Relaxed structures: amorphous Al46La36Hf18 oxide

A learned potential made each cell by melting and quenching, and DFT then relaxed it at 0 K.

A cell of the glass, with its volume free (Al18Hf7La14O62), relaxed in r2SCAN+rVV10:
101
Lattice="11.1412 0 0 0 11.1412 0 0 0 11.1412" pbc="T T T"
Al 1.431 1.929 0.144
La 5.783 9.751 0.125
O 9.351 1.476 0.312
O 8.463 4.269 0.319
O 0.731 6.223 0.286
O 9.776 8.406 0.26
O 5.593 3.868 0.471
O 6.47 0.853 0.552
O 3.638 10.349 0.706
O 3.048 2.424 0.781
Al 3.873 3.954 0.766
O 3.246 7.535 1.051
Al 2.488 9.112 1.075
O 7.607 6.288 1.335
Al 2.219 6.1 1.402
O 0.904 1.065 1.572
Al 8.32 4.77 2.133
O 3.592 4.975 2.232
O 6.719 8.903 2.176
La 5.529 6.656 2.341
La 6.449 2.294 2.388
La 9.043 7.88 2.412
La 3.005 0.643 2.545
La 10.031 1.361 2.558
O 8.663 3.075 2.719
O 1.912 9.503 2.654
O 1.388 6.539 2.9
O 6.723 4.728 3.148
O 9.46 5.728 3.101
O 5.191 0.188 3.476
Al 1.368 8.158 3.628
O 8.045 0.253 3.698
Al 3.563 4.244 3.837
O 4.604 2.815 3.9
Hf 6.481 9.86 3.906
O 10.783 8.381 3.969
O 1.957 3.578 4.058
La 0.01 5.214 4.629
O 5.354 8.214 4.596
O 1.931 0.721 4.694
O 8.138 8.783 4.657
O 4.299 5.568 4.794
O 2.463 8.018 4.971
Al 1.517 2.366 5.258
O 10.923 2.625 5.294
Al 3.99 7.278 5.286
Al 8.097 0.518 5.484
La 6.977 4.48 5.52
Hf 9.83 8.895 5.747
La 4.741 1.296 5.808
O 8.063 2.228 5.806
O 6.601 10.778 5.907
Al 1.84 10.738 6.059
O 1.647 5.522 6.162
O 0.56 9.582 6.191
O 9.552 11.048 6.27
O 9.31 4.538 6.402
O 10.308 7.014 6.387
Al 9.615 2.824 6.472
O 3.53 10.407 6.463
O 2.692 2.504 6.577
O 7.388 6.34 6.769
O 5.469 3.261 6.917
O 4.169 7.205 7.044
La 6.417 8.405 6.985
La 3.474 4.715 7.217
La 1.403 7.592 7.207
O 1.163 0.671 7.351
O 8.686 8.79 7.508
Al 10.561 0.436 7.674
Hf 9.121 6.026 7.866
O 10.038 2.096 8.033
Al 3.839 10.328 8.221
Al 2.337 1.72 8.312
O 4.008 0.959 8.454
O 2.381 9.487 8.731
O 2.165 6.084 8.776
O 5.146 9.348 8.877
O 2.356 3.343 9.022
O 7.935 4.486 8.962
O 10.463 4.819 9.005
O 10.624 10.409 9.028
O 10.775 7.598 9.09
La 5.734 2.866 9.242
O 5.337 5.267 9.278
O 8.063 7.097 9.441
O 7.759 1.936 9.457
Hf 9.145 8.905 9.461
La 3.995 7.134 9.703
Al 1.16 10.316 9.683
O 1.634 0.861 9.891
Hf 1.151 4.757 9.894
Hf 9.364 3.217 9.968
O 7.878 10.256 10.19
Hf 7.057 5.673 10.511
Al 7.945 0.772 10.734
Al 0.107 7.691 10.79
O 0.244 3.177 10.874
O 1.193 9.097 11.007
O 2.862 5.105 11.095
O 5.757 7.23 11.125

A cell of the glass, with its volume free (Al18Hf7La14O62), relaxed in r2SCAN+rVV10:
101
Lattice="11.2134 0 0 0 11.2134 0 0 0 11.2134" pbc="T T T"
Al 4.152 3.029 0.199
Al 1.697 7.539 0.271
O 2.509 2.473 0.439
O 5.433 10.972 0.385
La 9.674 6.022 0.681
O 3.315 8.144 0.68
O 5.678 2.442 0.982
Al 6.574 0.858 1.112
La 5.106 6.611 1.196
Al 1.575 1.253 1.362
O 4.107 4.343 1.429
O 7.654 4.915 1.382
O 6.631 8.576 1.445
O 0.575 7.108 1.575
La 1.705 4.612 1.668
O 2.639 11.209 1.913
O 10.761 4.659 2.534
O 7.358 0.323 2.56
O 0.918 2.316 2.617
La 4.554 10.078 2.623
O 9.007 6.785 2.815
Hf 5.166 3.288 2.984
O 4.483 7.691 3.062
O 4.674 1.406 3.371
O 7.155 3.052 3.425
Hf 7.841 5.145 3.384
O 5.727 5.287 3.384
La 7.762 8.726 3.56
Al 7.725 1.446 3.839
Hf 10.711 3.246 3.906
La 11.119 7.171 3.906
O 9.557 1.464 4.028
O 2.126 5.875 4.004
Al 3.192 7.318 4.125
O 1.967 8.536 4.054
O 9.911 9.49 4.272
O 3.68 3.682 4.355
O 5.883 9.837 4.402
O 0.861 0.004 4.458
La 2.689 1.501 4.588
Al 10.363 11.163 4.621
O 9.203 4.36 4.717
O 7.253 6.721 4.73
Al 5.638 6.063 5.024
O 1.014 3.548 5.126
Al 2.455 4.612 5.238
Al 1.665 9.815 5.176
O 7.164 0.957 5.431
O 4.188 6.951 5.546
O 3.231 10.553 5.503
Al 6.516 10.59 5.795
O 9.942 7.239 5.907
O 6.164 4.759 6.061
O 7.75 9.389 6.243
O 9.997 11.138 6.321
O 0.784 9.131 6.509
Hf 9.813 9.095 6.655
O 3.054 4.968 6.838
La 8.312 5.693 6.844
O 3.251 1.643 7.05
La 8.681 1.602 7.241
O 5.726 10.422 7.376
Hf 3.63 10.835 7.497
La 4.986 3.453 7.579
Hf 3.565 6.873 7.59
O 5.913 7.417 7.676
O 9.23 3.818 7.858
Al 6.921 8.894 7.864
O 3.224 8.865 7.964
O 1.575 7.002 8.129
O 8.487 7.934 8.125
Al 1.323 8.946 8.331
O 6.663 1.972 8.572
O 10.661 9.206 8.589
O 1.827 10.831 8.565
O 8.25 10.97 8.621
O 6.775 4.871 8.756
O 0.771 4.119 8.936
O 10.579 1.762 8.983
La 1.921 2.012 9.136
Al 10.353 3.525 9.149
Al 5.995 6.377 9.112
O 4.28 6.121 9.25
O 4.31 0.33 9.296
Al 0.92 5.837 9.262
Al 9.709 7.96 9.374
Hf 6.371 0.178 9.523
O 10.466 6.421 9.569
O 6.536 9.311 9.626
O 4.197 3.217 9.726
O 1.299 8.705 10.233
La 10.036 11.083 10.197
La 7.407 3.519 10.516
O 6.754 6.83 10.62
O 9.646 3.911 10.708
La 2.984 10.265 10.822
O 1.709 5.856 10.855
O 9.021 8.529 10.896
O 7.705 1.017 10.97
Al 7.24 8.484 11.016
O 0.816 0.537 11.171

A cell of the glass, with its volume free (Al18Hf7La14O62), relaxed in r2SCAN+rVV10:
101
Lattice="11.0093 0 0 0 11.0093 0 0 0 11.0093" pbc="T T T"
O 7.598 8.366 0.005
La 9.404 10.81 0.016
O 8.132 2.026 0.075
O 1.399 6.692 0.251
O 5.383 2.439 0.449
O 0.406 1.197 0.591
Al 7.737 6.667 0.656
Hf 1.831 4.932 1.048
O 5.972 6.459 0.973
Al 6.789 1.218 1.134
La 3.377 1.333 1.091
O 7.889 4.502 1.291
La 5.695 9.284 1.408
O 1.901 9.079 1.554
O 7.805 10.742 1.829
La 5.345 4.285 1.938
O 8.706 6.955 2.116
La 10.931 7.908 2.053
O 5.375 0.484 2.202
O 1.237 3.063 2.152
O 3.266 5.185 2.339
Al 0.477 1.167 2.407
O 10.379 10.771 2.408
O 7.236 2.276 2.635
O 0.638 5.6 2.633
Al 8.111 3.832 2.917
O 2.058 0.434 2.965
Al 2.324 9.672 3.108
O 3.959 9.099 3.196
Al 8.852 10.566 3.216
O 6.535 8.407 3.322
O 4.295 2.489 3.4
Al 0.269 3.885 3.439
Al 8.044 7.657 3.546
O 9.579 4.2 3.712
O 6.753 4.389 3.899
Hf 5.928 1.454 3.991
O 10.984 1.956 4.02
O 1.257 8.559 4.015
O 9.111 8.971 3.966
La 2.658 6.332 4.25
O 8.398 0.602 4.563
O 5.073 6.488 4.661
Hf 5.116 8.573 4.772
O 5.681 10.677 4.842
La 2.53 2.111 4.9
O 1.184 4.314 4.898
O 7.939 6.678 5.005
Al 6.52 5.619 5.088
Al 9.77 1.487 5.273
La 10.233 6.013 5.559
O 3.361 8.164 5.729
O 3.045 0.092 5.781
O 5.347 2.09 5.989
O 3.461 4.169 6.083
O 10.475 0.211 6.317
La 1.358 9.302 6.314
O 9.166 2.663 6.408
O 1.489 6.375 6.367
La 8.396 9.541 6.386
O 10.283 8.125 6.613
O 5.918 8.841 6.598
O 6.321 4.902 6.699
Al 4.98 3.661 6.811
Al 1.872 4.675 6.808
Hf 4.901 10.988 6.757
O 0.697 3.537 7.402
O 9.433 5.413 7.623
O 6.731 0.043 7.751
La 3.57 7.186 7.803
Hf 9.863 3.433 8.031
Al 10.713 0.252 8.075
O 7.935 7.62 8.067
O 3.986 9.64 8.117
O 1.382 10.92 8.241
O 4.112 1.156 8.331
O 2.557 5.157 8.409
Hf 7.423 5.713 8.392
O 4.828 3.646 8.573
O 9.529 10.062 8.638
O 1.599 8.176 8.69
Al 3.003 10.933 8.854
O 7.942 3.705 9.031
La 10.212 7.604 8.984
O 10.464 1.67 9.085
O 5.661 6.479 9.119
La 6.352 9.081 9.118
La 6.332 1.856 9.226
Al 3.36 4.051 9.457
O 8.398 5.846 10.231
Al 0.434 2.465 10.416
O 10.361 3.853 10.445
O 2.121 3.148 10.463
O 4.025 8.003 10.563
Hf 2.029 8.652 10.648
O 2.918 10.599 10.569
Al 4.825 6.462 10.676
O 6.366 10.987 10.696
Al 8.587 3.844 10.787
O 3.811 5.042 10.864
O 10.892 8.896 10.863

A cell of the glass, with its volume free (Al18Hf7La14O62), relaxed in r2SCAN+rVV10:
101
Lattice="11.1252 0 0 0 11.1252 0 0 0 11.1252" pbc="T T T"
O 7.164 0.737 0.145
O 6.343 4.753 0.319
O 10.827 7.809 0.497
La 9.555 1.742 0.623
O 3.89 10.988 0.86
La 2.061 1.559 1.005
O 8.303 6.914 1.043
O 0.169 0.321 1.177
La 4.194 5.257 1.153
O 1.667 4.269 1.314
O 4.619 2.484 1.366
Hf 4.366 9.091 1.381
O 2.386 8.416 1.56
O 6.293 9.761 1.727
O 5.382 7.253 1.881
Hf 10.047 7.252 2.222
La 7.636 4.644 2.281
O 10.386 5.267 2.395
Hf 7.137 8.069 2.382
O 9.022 9.18 2.555
O 8.404 2.379 2.796
Al 0.684 4.298 2.802
O 0.044 2.625 2.958
O 5.402 4.375 2.985
O 3.075 6.065 3.114
La 0.032 10.332 3.073
O 2.115 0.342 3.223
Al 4.85 2.611 3.151
La 7.398 11.088 3.389
O 5.112 0.802 3.52
O 8.28 6.696 3.539
Hf 2.416 7.814 3.544
O 0.369 7.985 3.487
O 3.866 9.263 3.478
O 3.207 2.879 3.777
Al 3.653 10.946 3.854
Al 9.719 2.435 4.003
O 6.753 8.842 4.253
O 9.662 0.735 4.519
O 1.217 4.622 4.495
O 5.651 2.743 4.934
O 7.902 4.431 4.852
La 3.839 4.856 4.937
La 1.602 1.891 5.094
Al 8.423 6.065 5.153
O 10.317 3.137 5.522
O 3.648 0.283 5.565
O 6.789 0.301 5.63
Al 5.225 1.132 5.605
O 4.678 7.154 5.557
O 2.102 7.836 5.577
O 0.51 10.427 5.6
Al 11.08 4.727 5.702
O 10.078 6.18 5.671
Al 6.16 8.077 5.681
Al 6.86 3.565 5.938
Al 10.121 0.04 6.098
O 7.332 6.827 6.32
O 9.008 9.84 6.358
La 11.089 8.25 6.474
O 5.728 4.595 6.849
Al 7.431 10.378 6.877
O 2.451 2.398 7.129
Hf 3.352 7.388 7.12
O 6.206 9.152 7.104
O 7.791 2.774 7.22
O 2.889 5.41 7.227
O 5.151 1.62 7.331
O 0.345 4.64 7.396
Al 6.456 5.978 7.647
O 10.501 0.748 7.676
O 3.539 9.109 8.128
La 3.091 0.291 8.151
Al 6.678 1.783 8.155
O 1.525 7.304 8.246
O 5.149 6.941 8.305
O 7.515 0.249 8.356
La 10.054 3.056 8.362
La 3.919 3.598 8.424
Al 1.375 5.56 8.495
O 10.455 8.904 8.735
O 7.546 5.479 8.923
Al 10.695 10.655 9.024
Hf 5.376 8.873 9.134
O 6.12 2.748 9.544
O 1.264 10.668 9.528
O 5.164 10.845 9.521
O 11.106 5.52 9.829
O 2.413 4.854 9.85
O 7.322 9.002 9.874
O 3.477 1.856 10.013
Al 7.168 4.133 10.05
La 9.175 7.24 10
Al 7.749 10.725 10.031
O 9.464 11.094 10.177
O 8.721 3.4 10.324
La 1.607 8.538 10.365
O 0.321 2.756 10.535
O 4.194 8.287 10.665
Al 0.952 4.385 10.808
Hf 5.149 1.179 11.015

A cell of the glass, with its volume free (Al18Hf7La14O62), relaxed in r2SCAN+rVV10:
101
Lattice="11.2182 0 0 0 11.2182 0 0 0 11.2182" pbc="T T T"
O 4.002 3.437 0.086
O 4.897 6.625 0.255
O 10.643 11.087 0.373
Hf 5.676 4.727 0.47
O 5.067 0.985 0.596
O 0.927 8.971 0.61
Al 6.974 1.34 0.726
La 1.697 0.016 0.826
O 7.545 5.527 0.756
O 8.891 1.701 0.888
Hf 4.377 8.592 0.86
O 0.736 6.122 1.061
O 6.673 3.007 1.355
Al 4.317 2.311 1.566
Al 1.334 7.638 1.558
La 9.231 3.986 1.679
O 9.51 8.622 1.719
O 7.167 0.003 1.908
La 2.213 4.478 1.946
O 3.63 10.238 1.945
O 2.997 7.449 2.101
O 2.662 1.933 2.217
O 5.772 8.808 2.232
O 4.632 4.088 2.376
La 7.29 7.064 2.497
La 9.485 11.161 2.542
O 0.119 3.97 2.626
Hf 5.405 10.87 2.786
O 0.627 0.265 3.135
O 5.247 1.741 3.142
Al 6.081 3.335 3.12
Al 10.189 7.874 3.212
O 0.755 7.837 3.251
O 7.106 4.686 3.49
O 9.331 6.398 3.472
Al 1.896 1.359 3.767
Al 2.432 7.172 3.794
O 2.441 5.484 4.083
O 9.483 3.157 4.211
O 9.858 9.262 4.238
Al 11.153 3.746 4.357
O 8.408 0.537 4.495
O 1.362 2.759 4.677
O 5.71 10.451 4.683
O 6.924 7.364 4.797
O 2.598 0.278 4.975
La 0.847 9.899 5.026
O 2.716 8.326 5.05
Al 8.615 2.058 5.276
La 8.281 5.151 5.499
La 7.904 9.787 5.514
O 7.196 2.988 5.735
O 10.894 4.858 5.747
Al 5.828 7.321 6.121
La 3.018 3.771 6.163
O 4.296 6.709 6.497
La 4.332 11.02 6.503
O 9.689 1.772 6.629
O 4.605 2.027 6.648
Al 2.671 7.497 6.617
O 0.49 7.795 6.558
Al 0.384 6.034 6.84
O 10.544 10.313 6.927
O 6.2 8.844 7.029
O 2.096 5.854 7.079
O 6.79 6.325 7.33
O 9.063 8.035 7.398
Al 9.573 0.37 7.658
Al 10.658 8.714 7.67
O 7.893 10.985 7.675
O 1.707 2.814 7.866
Al 7.43 7.871 7.886
O 2.884 8.711 7.88
La 6.409 2.695 8.006
O 8.401 4.04 7.988
La 10.607 3.252 8.301
O 4.066 4.056 8.409
O 10.863 5.717 8.379
O 5.205 0.115 8.811
La 4.378 6.24 8.926
O 10.055 1.13 9.167
O 0.283 9.019 9.209
Al 2.045 8.677 9.446
Hf 6.909 10.257 9.438
Hf 2.817 2.946 9.539
O 7.12 8.151 9.526
La 8.324 5.695 9.644
O 6.139 4.616 9.794
O 2.149 6.96 9.929
O 7.389 0.98 10.238
O 2.903 1.051 10.202
Hf 0.398 5.795 10.313
O 8.784 10.137 10.264
O 1.458 4.042 10.429
Al 4.338 11.155 10.379
O 10.036 7.119 10.538
O 3.112 9.654 10.526
O 10.018 4.395 10.632
Al 9.266 0.672 10.651
O 5.547 9.835 10.904
Hf 10.249 9.004 11.044

A cell of the glass, with its volume free (Al18Hf7La14O62), relaxed in r2SCAN+rVV10:
101
Lattice="11.0947 0 0 0 11.0947 0 0 0 11.0947" pbc="T T T"
La 5.384 2.645 0.136
Hf 10.55 4.915 0.223
O 9.245 1.006 0.37
O 8.703 5.728 0.642
O 0.999 1.533 1.002
Al 2.03 2.974 1.037
O 7.677 9.096 1.072
O 5.262 0.242 1.191
La 4.246 6.903 1.204
O 1.02 4.308 1.362
O 10.955 9.03 1.443
Al 10.401 1.731 1.469
O 5.844 4.917 1.543
Al 0.553 7.378 1.506
Hf 7.786 4.076 1.644
La 7.621 0.157 1.933
O 9.736 3.359 1.866
O 6.848 2.358 2.072
O 2.156 7.576 2.138
O 3.225 2.696 2.307
O 10.618 6.311 2.424
La 8.616 7.498 2.607
O 10.086 0.54 2.745
O 4.18 9.207 2.864
Al 10.974 10.139 2.861
O 5.923 7.247 3.013
O 1.653 10.346 2.976
La 3.941 0.542 3.144
O 7.737 5.32 3.315
Al 2.527 8.848 3.266
O 4.025 5.235 3.436
Al 5.843 5.473 3.355
Al 3.301 3.668 3.816
O 6.689 10.08 3.778
Al 5.558 8.744 3.872
La 10.725 4.337 4.047
O 10.051 9.152 4.002
O 1.822 3.959 4.735
O 4.186 2.413 4.76
O 2.41 8.292 4.894
O 9.841 6.182 5.036
O 5.942 5.26 5.159
O 8.524 3.65 5.264
O 7.541 7.692 5.438
O 3.62 10.961 5.399
Hf 7.972 5.634 5.521
O 4.94 8.509 5.537
La 8.382 10.29 5.475
O 9.654 1.079 5.725
La 3.617 6.367 5.719
La 0.177 7.957 5.696
Al 3.54 1.461 6.094
Al 8.583 2.289 6.341
Al 3.201 9.45 6.404
O 1.376 5.97 6.588
Al 6.339 8.219 6.611
O 7.019 1.396 6.651
Al 1.744 4.099 6.696
O 3.623 4.336 6.721
O 1.477 9.879 6.674
O 2.091 2.041 6.892
O 0.021 3.647 6.897
La 5.758 3.637 6.964
O 9.83 9.192 7.042
La 0.193 0.457 7.24
O 6.928 9.762 7.188
O 7.592 5.201 7.403
O 4.457 1.607 7.624
O 3.018 7.899 7.604
O 5.741 7.239 7.913
O 4.302 9.972 7.864
O 8.901 2.849 7.999
Hf 5.949 0.179 8.057
Al 10.299 3.915 8.402
O 2.051 4.125 8.629
O 9.234 0.079 8.848
La 1.054 6.958 8.827
Al 9.516 9.403 8.779
Hf 2.743 2.095 8.91
Hf 4.4 8.214 9.049
O 10.164 5.516 9.156
O 1.223 0.992 9.283
O 5.129 4.256 9.268
O 0.082 9.143 9.417
Al 3.464 4.765 9.523
O 8.325 8.305 9.474
O 6.679 1.316 9.58
La 7.442 5.832 9.55
Hf 8.641 1.828 9.758
O 5.894 9.901 9.842
O 3.34 6.469 9.913
O 10.375 3.192 10.093
O 3.813 0.887 10.168
O 5.86 7.449 10.632
Al 7.072 8.765 10.586
O 3.078 3.394 10.727
O 7.614 3.51 10.742
O 3.46 9.227 10.779
La 1.231 10.416 10.892
Al 4.598 10.59 10.864
O 0.584 6.597 11.047
